Relaxed structures: Pbcn Mo2C(101) on I41/amd LuVO4(100)

1 cell of Mo2C(101) on 1 of LuVO4(100), with [010] along [001]; the film is strained by +2.5% and −1.2% in the plane and −0.6% along its normal. The learned potential PET-MAD placed the film on the substrate, for up to three pairs of terminations. DFT then relaxed up to 6 Å on each side of the interface, with the rest of the substrate held and the rest of the film rigid, and the same atoms of each slab alone.

The interface (14 C, 12 Lu, 28 Mo, 48 O and 12 V atoms), relaxed in r2SCAN+rVV10:
114
Lattice="6.1948 0 0 0 6.9453 0 0 0 44.8" pbc="T T F"
O 5.841 0.002 6.513
O 5.006 3.467 6.514
O 3.526 1.289 7.646
O 1.124 2.176 7.642
O 1.127 4.762 7.641
O 3.53 5.65 7.641
V 6.175 3.471 7.689
V 4.675 6.943 7.69
Lu 3.127 3.471 7.848
Lu 1.526 6.943 7.848
O 5.135 3.471 9.075
O 5.713 6.94 9.077
O 2.656 3.472 9.97
O 1.995 6.941 9.972
Lu 4.672 3.473 11.249
V 3.088 -0.001 11.283
Lu 6.176 0.002 11.252
O 4.177 1.303 11.281
O 0.476 2.168 11.28
V 1.562 3.473 11.28
O 0.471 4.775 11.281
O 4.173 5.638 11.286
O 2.002 0 12.589
O 2.644 3.473 12.589
O 5.741 0 13.443
O 5.1 3.473 13.443
Lu 1.549 0 14.752
V 4.646 0 14.752
O 3.551 1.31 14.752
O 1.095 2.163 14.752
V 0 3.473 14.752
Lu 3.097 3.473 14.752
O 1.095 4.782 14.752
O 3.551 5.636 14.752
O 5.741 0 16.062
O 5.1 3.473 16.062
O 2.002 0 16.915
O 2.644 3.473 16.915
Lu 0 0 18.225
V 3.097 0 18.225
O 4.192 1.31 18.225
O 0.454 2.163 18.225
V 1.549 3.473 18.225
Lu 4.646 3.473 18.225
O 0.454 4.782 18.225
O 4.192 5.636 18.225
O 2.002 0 19.535
O 2.644 3.473 19.535
O 5.741 0 20.388
O 5.1 3.473 20.388
V 4.589 6.934 21.64
O 3.498 1.29 21.669
O 1.089 2.162 21.733
V 6.173 3.455 21.686
O 3.508 5.618 21.692
Lu 1.517 6.933 21.711
Lu 3.032 3.454 21.801
O 1.072 4.763 21.763
O 5.67 0 22.95
O 5.005 3.384 22.926
O 1.92 0.042 23.904
O 2.766 3.49 24.16
O 0.395 4.633 24.852
Lu 4.815 3.441 25.037
Lu 6.193 6.831 24.993
O 4.255 1.287 25.156
V 3.092 6.871 25.189
O 0.567 2.091 25.326
O 4.36 5.623 25.371
V 1.657 3.624 25.519
O 2.086 5.776 26.334
O 3.362 3.568 26.758
Mo 3.936 1.506 27.246
C 5.481 0.151 27.427
Mo 0.794 1.73 27.373
C 0.852 3.676 27.564
Mo 3.941 5.62 27.57
Mo 0.692 5.656 27.95
Mo 2.561 3.546 28.851
Mo 5.476 3.552 28.942
C 2.45 5.6 29.181
C 3.985 2.049 29.266
Mo 5.494 0.644 29.487
Mo 2.367 0.687 29.467
Mo 3.97 5.464 30.647
Mo 0.884 5.407 30.656
C 0.868 0.522 30.968
C 5.476 3.998 30.957
Mo 0.886 2.582 31.236
Mo 3.944 2.554 31.248
Mo 2.395 0.363 32.416
Mo 5.488 0.392 32.396
C 2.396 2.418 32.697
C 3.97 5.894 32.697
Mo 2.395 4.477 32.969
Mo 5.49 4.454 32.989
Mo 0.88 2.248 34.141
Mo 3.961 2.287 34.134
C 5.49 0.869 34.449
C 0.863 4.32 34.398
Mo 0.851 6.375 34.699
Mo 3.966 6.383 34.72
Mo 2.328 4.156 35.925
Mo 5.533 4.202 35.886
C 3.948 2.763 36.161
C 2.382 6.219 36.178
Mo 2.384 1.323 36.398
Mo 5.446 1.284 36.497
Mo 4.1 5.984 37.383
Mo 0.734 6.162 37.492
C 0.891 1.229 37.872
Mo 0.922 3.231 37.944
Mo 3.997 3.4 38.032
C 5.594 4.682 38.164

The strained slab of Pbcn Mo2C(101) alone (14 C and 28 Mo atoms), relaxed in r2SCAN+rVV10:
42
Lattice="6.1948 0 0 0 6.9453 0 0 0 24" pbc="T T F"
C 5.526 0.063 6.468
Mo 3.89 1.297 6.661
Mo 0.774 1.549 6.802
C 0.795 3.554 6.771
Mo 0.653 5.524 7.159
Mo 4.037 5.698 7.306
Mo 2.291 3.434 8.233
Mo 5.332 3.46 8.203
C 3.853 1.976 8.52
C 2.286 5.486 8.487
Mo 5.437 0.539 8.764
Mo 2.227 0.601 8.777
Mo 0.774 5.311 9.969
Mo 3.848 5.326 9.964
C 5.377 3.895 10.228
C 0.755 0.424 10.29
Mo 3.874 2.433 10.551
Mo 0.767 2.497 10.565
Mo 2.288 0.28 11.725
Mo 5.381 0.309 11.705
C 2.289 2.335 12.006
C 3.863 5.811 12.006
Mo 2.287 4.394 12.277
Mo 5.383 4.371 12.298
Mo 3.853 2.204 13.443
Mo 0.773 2.165 13.45
C 0.756 4.237 13.706
C 5.383 0.786 13.758
Mo 0.744 6.292 14.008
Mo 3.859 6.3 14.029
Mo 2.22 4.073 15.234
Mo 5.426 4.119 15.195
C 3.841 2.68 15.47
C 2.275 6.136 15.487
Mo 2.277 1.24 15.707
Mo 5.338 1.201 15.806
Mo 3.992 5.901 16.692
Mo 0.626 6.079 16.801
C 0.783 1.146 17.181
Mo 0.815 3.148 17.252
Mo 3.889 3.318 17.341
C 5.487 4.599 17.473

The interface (14 C, 12 Lu, 28 Mo, 48 O and 12 V atoms), relaxed in r2SCAN+rVV10:
114
Lattice="6.1948 0 0 0 6.9453 0 0 0 46.08" pbc="T T F"
O 5.841 0.002 6.763
O 5.006 3.467 6.764
O 3.526 1.289 7.896
O 1.124 2.176 7.892
V 6.175 3.471 7.939
O 1.127 4.762 7.891
O 3.53 5.65 7.892
V 4.675 6.943 7.94
Lu 3.127 3.471 8.098
Lu 1.526 6.943 8.098
O 5.135 3.471 9.325
O 5.713 6.94 9.327
O 2.656 3.472 10.22
O 1.995 6.941 10.222
V 3.088 -0.001 11.533
Lu 6.176 0.002 11.502
O 4.177 1.303 11.531
O 0.476 2.168 11.53
V 1.562 3.473 11.531
Lu 4.672 3.473 11.499
O 0.471 4.775 11.531
O 4.173 5.638 11.535
O 2.002 0 12.839
O 2.644 3.473 12.839
O 5.741 0 13.693
O 5.1 3.473 13.693
Lu 1.549 0 15.002
V 4.646 0 15.002
O 3.551 1.31 15.002
O 1.095 2.163 15.002
V 0 3.473 15.002
Lu 3.097 3.473 15.002
O 1.095 4.782 15.002
O 3.551 5.636 15.002
O 5.741 0 16.312
O 5.1 3.473 16.312
O 2.002 0 17.165
O 2.644 3.473 17.165
Lu 0 0 18.475
V 3.097 0 18.475
O 4.192 1.31 18.475
O 0.454 2.163 18.475
V 1.549 3.473 18.475
Lu 4.646 3.473 18.475
O 0.454 4.782 18.475
O 4.192 5.636 18.475
O 2.002 0 19.785
O 2.644 3.473 19.785
O 5.741 0 20.638
O 5.1 3.473 20.638
V 0.009 3.471 21.928
O 3.54 5.637 21.948
V 4.635 6.941 21.927
Lu 1.555 -0.001 21.973
O 3.543 1.303 21.954
O 1.102 2.168 21.952
Lu 3.093 3.47 21.956
O 1.105 4.773 21.962
O 5.088 3.473 23.226
O 5.737 6.931 23.231
O 1.961 0.016 24.16
O 2.701 3.433 24.171
O 0.374 2.144 25.295
Lu 4.698 3.441 25.315
Lu 6.192 6.912 25.328
V 1.535 3.377 25.436
O 4.269 5.544 25.422
O 4.26 1.248 25.527
O 0.497 4.736 25.47
V 3.093 6.812 25.479
O 1.732 0.065 26.735
O 2.566 3.062 26.812
Mo 3.533 1.37 27.547
Mo 2.291 6.193 28.513
C 5.292 1.228 28.571
C 3.72 4.716 28.601
Mo 5.228 6.091 28.751
Mo 2.253 3.304 29.041
Mo 5.154 3.241 29.14
Mo 0.489 1.011 30.165
Mo 3.689 1.028 30.214
C 0.661 3.084 30.395
C 2.135 6.561 30.496
Mo 0.562 5.152 30.711
Mo 3.695 5.099 30.785
Mo 2.155 2.95 31.914
Mo 5.296 2.925 31.893
C 3.702 1.552 32.235
C 5.282 4.989 32.225
Mo 2.18 0.098 32.511
Mo 5.266 0.131 32.507
Mo 0.606 4.848 33.68
Mo 3.699 4.877 33.661
C 2.181 3.434 33.962
C 0.607 6.903 33.962
Mo 0.606 2.017 34.233
Mo 3.702 1.994 34.254
Mo 5.314 6.737 35.424
Mo 2.182 6.776 35.371
C 5.259 1.859 35.697
C 3.712 5.358 35.698
Mo 2.172 3.926 35.974
Mo 5.248 3.912 35.979
Mo 0.592 1.678 37.18
Mo 3.667 1.673 37.185
C 0.637 3.76 37.431
C 2.141 0.283 37.505
Mo 0.631 5.838 37.605
Mo 3.625 5.769 37.713
Mo 2.381 3.521 38.631
Mo 5.231 3.773 38.73
Mo 5.261 0.851 39.116
C 5.319 5.78 39.069
C 3.832 2.266 39.295

The strained slab of Pbcn Mo2C(101) alone (14 C and 28 Mo atoms), relaxed in r2SCAN+rVV10:
42
Lattice="6.1948 0 0 0 6.9453 0 0 0 25.6" pbc="T T F"
Mo 3.366 1.296 6.989
C 3.769 4.652 7.705
C 5.236 1.22 7.819
Mo 2.313 6.087 7.818
Mo 5.252 6.073 7.981
Mo 5.146 3.227 8.427
Mo 2.381 3.24 8.461
Mo 0.55 1.018 9.354
Mo 3.688 1.034 9.489
C 0.641 3.081 9.703
C 2.137 6.536 9.768
Mo 0.53 5.161 9.96
Mo 3.715 5.101 10.053
Mo 2.159 2.948 11.185
Mo 5.296 2.933 11.188
C 3.705 1.539 11.529
C 5.285 4.998 11.497
Mo 2.178 0.089 11.787
Mo 5.301 0.127 11.78
Mo 3.707 4.873 12.941
Mo 0.614 4.844 12.961
C 2.189 3.429 13.242
C 0.615 6.899 13.242
Mo 0.613 2.012 13.514
Mo 3.709 1.99 13.535
Mo 5.321 6.733 14.704
Mo 2.189 6.771 14.652
C 5.266 1.855 14.977
C 3.72 5.354 14.978
Mo 2.18 3.922 15.255
Mo 5.256 3.907 15.259
Mo 0.599 1.674 16.461
Mo 3.675 1.669 16.466
C 0.645 3.756 16.712
C 2.148 0.279 16.786
Mo 0.639 5.834 16.885
Mo 3.632 5.764 16.993
Mo 2.389 3.517 17.911
Mo 5.239 3.768 18.011
C 5.326 5.776 18.349
Mo 5.269 0.847 18.396
C 3.839 2.262 18.575

The interface (14 C, 12 Lu, 28 Mo, 48 O and 12 V atoms), relaxed in r2SCAN+rVV10:
114
Lattice="6.1948 0 0 0 6.9453 0 0 0 46.08" pbc="T T F"
O 5.841 0.002 6.758
O 5.006 3.467 6.759
O 3.526 1.289 7.891
O 1.124 2.176 7.887
V 6.175 3.471 7.934
O 1.127 4.762 7.886
O 3.53 5.65 7.887
V 4.675 6.943 7.936
Lu 3.127 3.471 8.094
Lu 1.526 6.943 8.094
O 5.135 3.471 9.32
O 5.713 6.94 9.322
O 2.656 3.472 10.215
O 1.995 6.941 10.217
V 3.088 -0.001 11.528
Lu 6.176 0.002 11.497
O 4.177 1.303 11.526
O 0.476 2.168 11.525
V 1.562 3.473 11.526
Lu 4.672 3.473 11.495
O 0.471 4.775 11.527
O 4.173 5.638 11.531
O 2.002 0 12.835
O 2.644 3.473 12.835
O 5.741 0 13.688
O 5.1 3.473 13.688
Lu 1.549 0 14.998
V 4.646 0 14.998
O 3.551 1.31 14.998
O 1.095 2.163 14.998
V 0 3.473 14.998
Lu 3.097 3.473 14.998
O 1.095 4.782 14.998
O 3.551 5.636 14.998
O 5.741 0 16.307
O 5.1 3.473 16.307
O 2.002 0 17.161
O 2.644 3.473 17.161
Lu 0 0 18.47
V 3.097 0 18.47
O 4.192 1.31 18.47
O 0.454 2.163 18.47
V 1.549 3.473 18.47
Lu 4.646 3.473 18.47
O 0.454 4.782 18.47
O 4.192 5.636 18.47
O 2.002 0 19.78
O 2.644 3.473 19.78
O 5.741 0 20.633
O 5.1 3.473 20.633
O 1.108 2.165 21.944
V 0.007 3.465 21.929
O 1.097 4.774 21.942
V 4.635 6.944 21.914
O 3.542 1.305 21.965
Lu 3.084 3.475 21.973
O 3.538 5.64 21.953
Lu 1.556 6.94 21.969
O 5.12 3.445 23.247
O 5.772 6.936 23.176
O 2.624 3.547 24.164
O 1.912 6.942 24.204
O 4.266 5.555 25.221
Lu 6.158 0.034 25.282
O 4.254 1.185 25.287
Lu 4.599 3.393 25.363
V 3.155 6.823 25.419
V 1.566 3.417 25.538
O 0.369 2.168 25.609
O 0.484 4.847 25.633
O 2.814 2.856 26.631
O 2.41 6.658 26.923
C 5.072 3.788 27.738
Mo 0.352 5.069 27.7
C 0.094 0.149 27.802
Mo 0.206 2.146 28.183
Mo 3.684 2.395 28.363
Mo 1.89 0.027 29.145
Mo 4.834 0.072 29.283
C 1.836 2.119 29.438
C 3.372 5.557 29.509
Mo 4.903 4.149 29.826
Mo 1.796 4.194 29.8
Mo 0.343 1.883 30.986
Mo 3.298 1.9 31
C 4.9 0.513 31.285
C 0.296 3.963 31.277
Mo 3.381 6.005 31.587
Mo 0.322 6.051 31.559
Mo 1.81 3.825 32.732
Mo 4.904 3.845 32.72
C 3.373 2.423 33.032
C 1.799 5.892 33.032
Mo 1.798 1.006 33.303
Mo 4.893 0.983 33.324
Mo 0.268 5.734 34.469
Mo 3.367 5.755 34.464
C 0.265 0.86 34.749
C 4.894 4.312 34.733
Mo 0.29 2.921 35.058
Mo 3.36 2.906 35.072
Mo 4.892 0.744 36.188
Mo 1.706 0.699 36.281
C 3.314 6.247 36.474
C 1.827 2.773 36.571
Mo 4.912 4.83 36.743
Mo 1.713 4.838 36.838
Mo 0.151 2.63 37.827
Mo 3.517 2.621 37.855
Mo 0.274 6.724 38.297
C 4.921 1.175 38.424
C 0.303 4.631 38.398
Mo 3.492 6.67 38.424
Mo 4.66 4.537 39.239

The strained slab of Pbcn Mo2C(101) alone (14 C and 28 Mo atoms), relaxed in r2SCAN+rVV10:
42
Lattice="6.1948 0 0 0 6.9453 0 0 0 25.6" pbc="T T F"
C 4.845 3.32 6.981
C 0.116 6.868 7.216
Mo 6.18 4.846 7.268
Mo 0.07 1.911 7.568
Mo 3.361 2.114 7.659
Mo 4.61 6.859 8.6
Mo 1.626 6.786 8.654
C 3.159 5.39 8.837
C 1.627 1.933 8.865
Mo 1.615 4.005 9.133
Mo 4.677 3.982 9.064
Mo 0.098 1.749 10.342
Mo 3.125 1.738 10.339
C 4.707 0.335 10.607
C 0.058 3.823 10.596
Mo 3.205 5.829 10.943
Mo 0.098 5.872 10.911
Mo 1.587 3.653 12.079
Mo 4.689 3.686 12.055
C 3.167 2.247 12.371
C 1.593 5.716 12.371
Mo 1.591 0.83 12.643
Mo 4.687 0.807 12.664
Mo 0.062 5.558 13.809
Mo 3.161 5.579 13.803
C 0.058 0.685 14.088
C 4.688 4.136 14.072
Mo 0.084 2.745 14.397
Mo 3.154 2.73 14.412
Mo 4.686 0.569 15.528
Mo 1.5 0.523 15.621
C 3.108 6.072 15.813
C 1.621 2.597 15.911
Mo 4.706 4.654 16.083
Mo 1.506 4.662 16.178
Mo 3.311 2.445 17.194
Mo 6.14 2.454 17.167
Mo 0.068 6.548 17.637
C 0.097 4.455 17.737
C 4.715 0.999 17.764
Mo 3.286 6.494 17.763
Mo 4.453 4.361 18.578
